Relaxed structures from a DFT study of an adlayer of C6H6 on Si/Ti-terminated C54-TiSi2(131) (axes a < b < c)

They can include metastable forms and reference structures, such as a clean host or a free molecule. Learned potentials proposed many of the starting structures, and made any amorphous part.

A slab (36 C, 36 H, 80 Si and 40 Ti atoms), relaxed in rev-vdW-DF2 with the first 60 atoms held:
192
Lattice="15.1954 0 0 -5.8496 12.1247 0 0 0 27.5" pbc="T T F"
Si 11.738 0.119 6.04
Si 14.413 0.924 6
Ti 1.853 1.734 6.02
Si 4.489 2.544 6.04
Si 7.165 3.349 6
Ti 9.801 4.159 6.02
Si 12.437 4.969 6.04
Si -0.084 5.774 6
Ti 2.553 6.584 6.02
Si 5.189 7.394 6.04
Si 7.864 8.199 6
Ti 10.5 9.009 6.02
Si -2.059 9.819 6.04
Si 0.616 10.623 6
Ti 3.252 11.434 6.02
Si 3.791 0.17 6.575
Ti 6.427 0.98 6.595
Si 9.063 1.79 6.615
Si 11.738 2.595 6.575
Ti -0.821 3.405 6.595
Si 1.815 4.215 6.615
Si 4.49 5.019 6.575
Ti 7.126 5.83 6.595
Si 9.763 6.64 6.615
Si -2.758 7.444 6.575
Ti -0.122 8.255 6.595
Si 2.514 9.065 6.615
Si 5.189 9.869 6.575
Ti 7.826 10.679 6.595
Si -4.734 11.49 6.615
Si 10.264 0.332 8.302
Ti 12.9 1.142 8.322
Si 0.341 1.952 8.342
Si 3.016 2.757 8.302
Ti 5.652 3.567 8.322
Si 8.288 4.377 8.342
Si 10.963 5.181 8.302
Ti -1.596 5.992 8.322
Si 1.04 6.802 8.342
Si 3.715 7.606 8.302
Ti 6.351 8.417 8.322
Si 8.988 9.227 8.342
Si -3.533 10.031 8.302
Ti -0.897 10.842 8.322
Si 1.74 11.652 8.342
Ti 2.279 0.388 8.898
Si 4.915 1.198 8.918
Si 7.59 2.002 8.878
Ti 10.226 2.812 8.898
Si 12.862 3.623 8.918
Si 0.342 4.427 8.878
Ti 2.978 5.237 8.898
Si 5.614 6.048 8.918
Si 8.289 6.852 8.878
Ti 10.925 7.662 8.898
Si -1.634 8.473 8.918
Si 1.041 9.277 8.878
Ti 3.677 10.087 8.898
Si 6.313 10.898 8.918
Si 8.988 11.702 8.878
Si 14.047 2.133 10.645
Si 6.81 4.587 10.614
Si -0.443 6.992 10.627
Si 7.515 9.457 10.607
Ti 10.156 10.243 10.626
Si 0.258 11.856 10.608
Ti 8.733 0.554 10.668
Si 11.353 1.374 10.695
Ti 1.465 2.969 10.685
Si 4.109 3.801 10.676
Ti 9.417 5.407 10.692
Si 12.058 6.209 10.687
Ti 2.167 7.828 10.664
Si 4.81 8.643 10.664
Si -2.409 11.07 10.664
Si 0.756 0.592 11.243
Si 3.453 1.444 11.157
Ti 6.072 2.209 11.193
Si 11.383 3.845 11.193
Ti -1.171 4.61 11.197
Si 4.118 6.303 11.181
Ti 6.763 7.072 11.209
Si -3.095 8.711 11.167
Ti -0.463 9.474 11.187
Si 4.807 11.122 11.182
Si 8.689 3.038 11.326
Si 1.432 5.46 11.276
Si 9.385 7.897 11.278
Si 2.117 10.306 11.273
Ti 7.439 11.928 11.417
Ti 5.256 4.846 12.829
Ti 6.004 9.647 12.848
Si 7.217 0.756 12.931
Ti 12.543 2.418 12.931
Si 2.731 4.008 12.911
Si 10.676 6.456 12.934
Ti -1.966 7.251 12.862
Si 3.456 8.825 12.886
Si 8.669 10.325 12.889
Si -3.814 11.273 12.862
Ti -1.256 12.107 12.878
Si 9.929 1.588 12.987
Si -0.019 3.155 13.028
Si 7.865 5.573 12.969
Si 0.629 8.011 12.979
Si 4.612 2.442 13.426
Si 12.55 4.892 13.43
Si -0.069 5.625 13.422
Ti 2.048 1.632 13.484
Si 7.156 3.243 13.526
Ti 2.641 6.495 13.537
Si 5.32 7.269 13.511
Si 7.895 8.018 13.507
Ti 10.664 8.93 13.5
Si -1.89 9.689 13.461
Si 0.656 10.465 13.461
Ti 3.294 11.316 13.48
Si 14.655 0.766 13.558
Ti 9.889 4.106 13.575
Si 5.84 12.071 13.619
H 11.24 2.349 15.248
H 10.414 7.802 15.288
H 3.061 10.077 15.262
C 13.967 0.247 15.398
C 12.47 0.523 15.362
C 12.233 1.978 15.488
C 7.553 3.081 15.537
H 8.342 11.298 15.451
H -3.903 12.002 15.558
C 9.026 2.948 15.691
H 3.493 5.524 15.659
H 6.99 2.182 15.817
H 9.441 1.959 15.872
H 1.589 2.332 15.905
C 9.784 4.097 15.944
H 1.258 4.412 15.883
C 2.732 0.493 16.008
C 13.154 2.825 16.05
C 6.984 4.338 16.047
C 9.181 5.365 15.96
C 2.625 6.085 16.036
H 1.561 11.931 16.006
H 12.942 3.897 16.111
C 10.574 8.539 16.106
C 3.365 10.752 16.093
H 6.055 12.09 16.133
C 2.541 1.867 16.196
H 10.848 4.024 16.17
H 5.905 4.385 16.212
C 1.385 5.447 16.201
C 7.761 5.455 16.155
H 9.803 6.231 16.16
H 8.502 9.138 16.151
H 3.753 7.904 16.312
H -2.54 8.006 16.328
H -1.776 10.946 16.275
C 14.674 1.008 16.435
H 7.317 6.419 16.412
C 2.782 7.423 16.43
H 5.202 9.669 16.442
C -1.935 12.01 16.45
C 9.478 9.227 16.638
C 2.482 11.732 16.56
C -0.875 2.297 16.694
C 3.521 2.627 16.848
C 0.322 6.131 16.797
C -3.378 8.566 16.751
C 4.517 10.432 16.823
H 0.328 0.552 16.947
H -0.642 5.635 16.921
H 3.368 3.695 17.007
C 1.715 8.1 17.026
C 4.862 0.635 17.138
C 0.492 7.451 17.21
C 4.664 2.006 17.343
H -0.312 2.917 17.396
H 1.842 9.129 17.361
H 5.755 0.147 17.531
C 8.63 0.302 17.737
H -0.337 7.986 17.678
C 9.639 9.987 17.799
H 5.407 2.592 17.889
C -3.232 9.31 17.921
C 4.782 11.093 18.02
H 7.967 1.096 18.087
H 8.793 10.541 18.209
H -2.27 9.341 18.436
C -4.315 10.028 18.436
C 3.92 12.099 18.471
H 5.673 10.839 18.598
H -4.19 10.62 19.345
H 9.991 0.507 19.397

A slab (36 C, 36 H, 80 Si and 40 Ti atoms), relaxed in rev-vdW-DF2 with the first 60 atoms held:
192
Lattice="15.1954 0 0 -5.8496 12.1247 0 0 0 27.5" pbc="T T F"
Si 11.738 0.119 6.04
Si 14.413 0.924 6
Ti 1.853 1.734 6.02
Si 4.489 2.544 6.04
Si 7.165 3.349 6
Ti 9.801 4.159 6.02
Si 12.437 4.969 6.04
Si -0.084 5.774 6
Ti 2.553 6.584 6.02
Si 5.189 7.394 6.04
Si 7.864 8.199 6
Ti 10.5 9.009 6.02
Si -2.059 9.819 6.04
Si 0.616 10.623 6
Ti 3.252 11.434 6.02
Si 3.791 0.17 6.575
Ti 6.427 0.98 6.595
Si 9.063 1.79 6.615
Si 11.738 2.595 6.575
Ti -0.821 3.405 6.595
Si 1.815 4.215 6.615
Si 4.49 5.019 6.575
Ti 7.126 5.83 6.595
Si 9.763 6.64 6.615
Si -2.758 7.444 6.575
Ti -0.122 8.255 6.595
Si 2.514 9.065 6.615
Si 5.189 9.869 6.575
Ti 7.826 10.679 6.595
Si -4.734 11.49 6.615
Si 10.264 0.332 8.302
Ti 12.9 1.142 8.322
Si 0.341 1.952 8.342
Si 3.016 2.757 8.302
Ti 5.652 3.567 8.322
Si 8.288 4.377 8.342
Si 10.963 5.181 8.302
Ti -1.596 5.992 8.322
Si 1.04 6.802 8.342
Si 3.715 7.606 8.302
Ti 6.351 8.417 8.322
Si 8.988 9.227 8.342
Si -3.533 10.031 8.302
Ti -0.897 10.842 8.322
Si 1.74 11.652 8.342
Ti 2.279 0.388 8.898
Si 4.915 1.198 8.918
Si 7.59 2.002 8.878
Ti 10.226 2.812 8.898
Si 12.862 3.623 8.918
Si 0.342 4.427 8.878
Ti 2.978 5.237 8.898
Si 5.614 6.048 8.918
Si 8.289 6.852 8.878
Ti 10.925 7.662 8.898
Si -1.634 8.473 8.918
Si 1.041 9.277 8.878
Ti 3.677 10.087 8.898
Si 6.313 10.898 8.918
Si 8.988 11.702 8.878
Si 6.791 4.599 10.611
Si -0.437 7 10.632
Si 7.504 9.452 10.616
Ti 10.143 10.246 10.648
Si 0.248 11.855 10.615
Ti 8.707 0.561 10.669
Si 11.348 1.351 10.685
Si 14.048 2.135 10.675
Ti 1.477 2.974 10.69
Si 4.119 3.808 10.687
Ti 9.427 5.403 10.671
Si 12.075 6.205 10.681
Ti 2.172 7.832 10.677
Si 4.808 8.642 10.68
Si -2.423 11.072 10.675
Si 4.8 11.114 11.144
Si 0.776 0.597 11.231
Si 3.465 1.448 11.165
Ti 6.082 2.221 11.162
Si 8.654 3.056 11.232
Si 11.384 3.815 11.156
Ti -1.155 4.612 11.188
Si 4.131 6.299 11.194
Ti 6.768 7.069 11.194
Si -3.102 8.71 11.188
Ti -0.472 9.479 11.203
Si 1.443 5.463 11.295
Si 9.377 7.898 11.267
Si 2.098 10.31 11.297
Ti 7.465 11.912 11.352
Si 9.854 1.601 12.871
Si 2.763 4.005 12.922
Ti 5.289 4.827 12.863
Si 10.637 6.455 12.908
Ti -1.968 7.242 12.874
Si 3.453 8.84 12.91
Ti 5.991 9.68 12.863
Si 8.662 10.373 12.938
Si -3.812 11.253 12.877
Ti -1.283 12.078 12.88
Si 7.117 0.744 12.955
Ti 12.493 2.385 12.98
Si 0.006 3.167 13.014
Si 7.877 5.587 12.952
Si 0.624 8.014 12.994
Si 12.511 4.904 13.319
Si 11.634 0.01 13.411
Si 4.707 2.407 13.445
Si -0.062 5.627 13.435
Ti 2.055 1.632 13.491
Si 7.209 3.196 13.478
Ti 9.898 4.082 13.453
Ti 2.642 6.503 13.545
Si 5.338 7.272 13.504
Si 7.874 8.033 13.472
Ti 10.626 8.914 13.549
Si -1.899 9.665 13.489
Si 0.666 10.48 13.51
Ti 3.302 11.349 13.47
Si 14.664 0.814 13.556
C 12.271 1.125 15.097
C 12.045 2.549 15.35
H 10.066 7.594 15.342
C 13.689 0.651 15.358
H 3.059 10.273 15.388
H 10.997 2.859 15.464
H 7.883 11.686 15.513
H 11.478 0.542 15.602
H 1.774 0.021 15.691
H 7.693 0.302 15.809
H 3.596 5.723 15.764
H 8.918 3.768 15.89
H 7.011 5.338 15.91
C 2.651 0.596 16.008
H 1.623 2.501 15.971
C 13.025 3.324 15.998
H 1.372 4.576 15.964
C 2.698 6.287 16.048
H 8.446 9.353 16.016
C 10.369 8.375 16.069
C 3.492 11.044 16.06
C 2.571 1.986 16.165
H 12.798 4.373 16.21
C 1.461 5.636 16.199
H 3.775 8.148 16.237
H -1.948 10.966 16.198
C 8.626 0.091 16.337
C 14.473 1.415 16.314
C 2.806 7.658 16.344
C -2.009 12.047 16.326
H -2.866 7.52 16.372
C -1.003 2.743 16.542
C 9.431 9.328 16.489
H 5.231 9.842 16.527
C 3.686 2.699 16.631
C 8.91 4.591 16.622
H 3.631 3.781 16.748
C 7.805 5.446 16.654
C 0.355 6.342 16.685
C -3.582 8.274 16.708
C 4.928 0.633 16.823
H 0.129 0.936 16.799
H -0.604 5.834 16.797
C 1.696 8.352 16.831
C 4.665 10.745 16.77
C 4.855 2.024 16.969
C 0.477 7.693 16.999
H 5.845 0.102 17.088
H 1.781 9.409 17.088
H -0.357 3.346 17.185
C 9.103 0.978 17.312
H 5.718 2.585 17.337
H -0.389 8.249 17.364
H 8.556 1.9 17.522
H 10.794 4.048 17.542
C 9.744 10.19 17.544
C 9.938 4.726 17.561
C 7.727 6.437 17.633
H 6.865 7.109 17.654
C -3.286 9.124 17.773
C 5.112 11.614 17.762
H 9.016 10.934 17.876
C 10.255 0.672 18.03
C -4.218 10.082 18.185
H -2.327 9.046 18.29
H 6.023 11.384 18.319
C 9.857 5.724 18.535
C 8.751 6.576 18.573
H 10.616 1.358 18.799
H -3.974 10.752 19.013
H 10.659 5.838 19.266
H 8.695 7.36 19.33

A slab (36 C, 36 H, 80 Si and 40 Ti atoms), relaxed in rev-vdW-DF2 with the first 60 atoms held:
192
Lattice="15.1954 0 0 -5.8496 12.1247 0 0 0 27.5" pbc="T T F"
Si 11.738 0.119 6.04
Si 14.413 0.924 6
Ti 1.853 1.734 6.02
Si 4.489 2.544 6.04
Si 7.165 3.349 6
Ti 9.801 4.159 6.02
Si 12.437 4.969 6.04
Si -0.084 5.774 6
Ti 2.553 6.584 6.02
Si 5.189 7.394 6.04
Si 7.864 8.199 6
Ti 10.5 9.009 6.02
Si -2.059 9.819 6.04
Si 0.616 10.623 6
Ti 3.252 11.434 6.02
Si 3.791 0.17 6.575
Ti 6.427 0.98 6.595
Si 9.063 1.79 6.615
Si 11.738 2.595 6.575
Ti -0.821 3.405 6.595
Si 1.815 4.215 6.615
Si 4.49 5.019 6.575
Ti 7.126 5.83 6.595
Si 9.763 6.64 6.615
Si -2.758 7.444 6.575
Ti -0.122 8.255 6.595
Si 2.514 9.065 6.615
Si 5.189 9.869 6.575
Ti 7.826 10.679 6.595
Si -4.734 11.49 6.615
Si 10.264 0.332 8.302
Ti 12.9 1.142 8.322
Si 0.341 1.952 8.342
Si 3.016 2.757 8.302
Ti 5.652 3.567 8.322
Si 8.288 4.377 8.342
Si 10.963 5.181 8.302
Ti -1.596 5.992 8.322
Si 1.04 6.802 8.342
Si 3.715 7.606 8.302
Ti 6.351 8.417 8.322
Si 8.988 9.227 8.342
Si -3.533 10.031 8.302
Ti -0.897 10.842 8.322
Si 1.74 11.652 8.342
Ti 2.279 0.388 8.898
Si 4.915 1.198 8.918
Si 7.59 2.002 8.878
Ti 10.226 2.812 8.898
Si 12.862 3.623 8.918
Si 0.342 4.427 8.878
Ti 2.978 5.237 8.898
Si 5.614 6.048 8.918
Si 8.289 6.852 8.878
Ti 10.925 7.662 8.898
Si -1.634 8.473 8.918
Si 1.041 9.277 8.878
Ti 3.677 10.087 8.898
Si 6.313 10.898 8.918
Si 8.988 11.702 8.878
Si 14.049 2.137 10.645
Si 6.808 4.586 10.617
Si -0.441 6.987 10.616
Si 7.517 9.46 10.608
Ti 10.158 10.242 10.628
Si 0.256 11.858 10.607
Ti 8.731 0.554 10.673
Si 11.354 1.377 10.695
Ti 1.464 2.971 10.696
Si 4.106 3.802 10.683
Ti 9.415 5.407 10.692
Si 12.057 6.205 10.685
Ti 2.175 7.825 10.651
Si 4.815 8.641 10.661
Si -2.412 11.071 10.664
Si 0.752 0.589 11.248
Si 3.454 1.443 11.153
Ti 6.072 2.209 11.194
Si 11.376 3.845 11.202
Ti -1.167 4.613 11.229
Si 4.121 6.299 11.183
Ti 6.773 7.073 11.197
Si -3.092 8.707 11.168
Ti -0.464 9.476 11.167
Si 4.808 11.122 11.175
Si 8.688 3.038 11.332
Si 1.424 5.464 11.299
Si 9.385 7.896 11.28
Si 2.114 10.301 11.256
Ti 7.438 11.93 11.418
Ti 5.255 4.842 12.838
Ti 6.002 9.65 12.846
Si 7.211 0.755 12.935
Ti 12.542 2.417 12.928
Si 2.733 4.022 12.946
Si 10.674 6.449 12.933
Ti -1.96 7.238 12.856
Si 0.622 7.991 12.915
Si 3.463 8.834 12.873
Si 8.675 10.33 12.892
Si -3.812 11.264 12.863
Ti -1.26 12.106 12.877
Si 9.918 1.585 12.999
Si -0.014 3.149 13.04
Si 7.86 5.579 12.975
Si 4.614 2.44 13.422
Si 12.529 4.885 13.437
Si -1.87 9.675 13.446
Si 0.658 10.465 13.439
Ti 2.043 1.625 13.471
Si 7.155 3.242 13.528
Si -0.048 5.625 13.501
Ti 2.642 6.522 13.541
Si 5.353 7.262 13.482
Si 7.895 8.025 13.516
Ti 10.669 8.924 13.501
Ti 3.278 11.307 13.452
Si 14.632 0.765 13.574
Ti 9.876 4.101 13.594
Si 5.84 12.078 13.615
H 11.295 2.397 15.175
H 10.337 7.779 15.255
C 13.941 0.214 15.42
C 12.447 0.515 15.375
H 1.527 0.637 15.386
H 8.296 11.26 15.449
H 3.78 11.955 15.436
C 12.256 1.985 15.48
C 7.557 3.045 15.546
C 9.028 2.919 15.723
H 3.661 7.359 15.651
H 1.791 9.011 15.688
H 6.992 2.139 15.799
H -2.675 10.976 15.805
C 2.476 0.891 15.899
H 9.454 1.941 15.936
C 9.773 4.079 15.97
C 9.156 5.339 15.971
C 2.664 7.057 16.003
H 5.224 10.009 16.035
C 13.174 2.798 16.089
H 13.01 3.88 16.129
C 6.971 4.289 16.066
C 1.627 8 16.059
C 10.6 8.467 16.091
H 1.961 2.966 16.193
H 10.836 4.016 16.208
H 5.891 4.318 16.232
C 7.735 5.414 16.173
H 9.767 6.214 16.167
H -2.578 7.718 16.213
H 8.595 9.246 16.248
C 3.462 11.248 16.235
C -2.473 11.982 16.173
H 6.035 12.115 16.178
C 2.694 2.181 16.39
H 3.285 5.043 16.45
H 7.284 6.375 16.432
C 14.617 0.929 16.513
C 2.47 5.764 16.508
C 0.403 7.651 16.634
C 4.334 10.229 16.633
H 7.5 0.214 16.662
C -3.334 8.348 16.687
H -0.402 8.388 16.655
C 9.593 9.228 16.694
C -0.911 2.22 16.786
C 4.521 0.118 16.921
C 2.318 11.537 16.983
H 0.226 0.438 17.063
C 3.85 2.437 17.137
C 1.253 5.433 17.107
H -0.622 11.435 17.121
C 0.22 6.374 17.161
C 4.76 1.411 17.397
H -0.375 2.802 17.537
H 4.037 3.432 17.542
H 1.106 4.441 17.534
H -0.736 6.102 17.617
C 4.057 9.498 17.788
C -3.071 9.027 17.875
C 9.867 9.915 17.879
H 5.655 1.625 17.986
H 4.732 8.698 18.099
C 2.047 10.802 18.137
H -2.091 8.942 18.351
H 9.087 10.512 18.355
C -4.064 9.817 18.463
C 2.919 9.789 18.542
H 1.157 11.024 18.731
H 2.704 9.216 19.446
H -3.853 10.352 19.391

A slab (80 Si and 40 Ti atoms), relaxed in rev-vdW-DF2 with the first 60 atoms held:
120
Lattice="15.1954 0 0 -5.8496 12.1247 0 0 0 27.5" pbc="T T F"
Si 11.738 0.119 6.04
Si 14.413 0.924 6
Ti 1.853 1.734 6.02
Si 4.489 2.544 6.04
Si 7.165 3.349 6
Ti 9.801 4.159 6.02
Si 12.437 4.969 6.04
Si -0.084 5.774 6
Ti 2.553 6.584 6.02
Si 5.189 7.394 6.04
Si 7.864 8.199 6
Ti 10.5 9.009 6.02
Si -2.059 9.819 6.04
Si 0.616 10.623 6
Ti 3.252 11.434 6.02
Si 3.791 0.17 6.575
Ti 6.427 0.98 6.595
Si 9.063 1.79 6.615
Si 11.738 2.595 6.575
Ti -0.821 3.405 6.595
Si 1.815 4.215 6.615
Si 4.49 5.019 6.575
Ti 7.126 5.83 6.595
Si 9.763 6.64 6.615
Si -2.758 7.444 6.575
Ti -0.122 8.255 6.595
Si 2.514 9.065 6.615
Si 5.189 9.869 6.575
Ti 7.826 10.679 6.595
Si -4.734 11.49 6.615
Si 10.264 0.332 8.302
Ti 12.9 1.142 8.322
Si 0.341 1.952 8.342
Si 3.016 2.757 8.302
Ti 5.652 3.567 8.322
Si 8.288 4.377 8.342
Si 10.963 5.181 8.302
Ti -1.596 5.992 8.322
Si 1.04 6.802 8.342
Si 3.715 7.606 8.302
Ti 6.351 8.417 8.322
Si 8.988 9.227 8.342
Si -3.533 10.031 8.302
Ti -0.897 10.842 8.322
Si 1.74 11.652 8.342
Ti 2.279 0.388 8.898
Si 4.915 1.198 8.918
Si 7.59 2.002 8.878
Ti 10.226 2.812 8.898
Si 12.862 3.623 8.918
Si 0.342 4.427 8.878
Ti 2.978 5.237 8.898
Si 5.614 6.048 8.918
Si 8.289 6.852 8.878
Ti 10.925 7.662 8.898
Si -1.634 8.473 8.918
Si 1.041 9.277 8.878
Ti 3.677 10.087 8.898
Si 6.313 10.898 8.918
Si 8.988 11.702 8.878
Si 14.048 2.157 10.626
Si 6.799 4.582 10.626
Si -0.446 7.008 10.626
Si 7.498 9.432 10.625
Si 0.251 11.857 10.626
Ti 8.723 0.552 10.679
Si 11.368 1.379 10.68
Ti 1.476 2.975 10.679
Si 4.119 3.803 10.681
Ti 9.421 5.402 10.681
Si 12.067 6.228 10.682
Ti 2.175 7.826 10.68
Si 4.819 8.653 10.682
Ti 10.122 10.25 10.678
Si -2.428 11.079 10.68
Si 3.45 1.447 11.182
Ti 6.074 2.209 11.206
Si 11.396 3.871 11.181
Ti -1.174 4.634 11.208
Si 4.149 6.295 11.18
Ti 6.774 7.058 11.207
Si -3.097 8.721 11.181
Ti -0.475 9.484 11.208
Si 4.848 11.146 11.182
Ti 7.472 11.908 11.207
Si 0.72 0.613 11.275
Si 8.668 3.038 11.274
Si 1.419 5.463 11.276
Si 9.367 7.888 11.276
Si 2.12 10.314 11.274
Si 10.005 1.57 12.9
Ti 12.523 2.384 12.889
Si 2.757 3.993 12.903
Ti 5.274 4.808 12.89
Si 10.703 6.42 12.903
Ti -1.973 7.233 12.888
Si 3.457 8.844 12.903
Ti 5.973 9.66 12.891
Si -3.787 11.266 12.894
Ti -1.276 12.082 12.892
Si 7.171 0.737 12.966
Si -0.073 3.162 12.965
Si 7.872 5.587 12.965
Si 0.623 8.01 12.966
Si 8.574 10.437 12.963
Ti 1.951 1.645 13.448
Ti 9.897 4.075 13.447
Ti 2.65 6.498 13.447
Ti 10.598 8.925 13.448
Ti 3.35 11.349 13.448
Si 14.482 0.784 13.486
Si 4.628 2.398 13.52
Si 7.235 3.209 13.483
Si 12.574 4.826 13.522
Si -0.013 5.633 13.486
Si 5.326 7.249 13.517
Si 7.931 8.057 13.485
Si -1.916 9.672 13.525
Si 0.69 10.482 13.481
Si 6.025 12.1 13.518
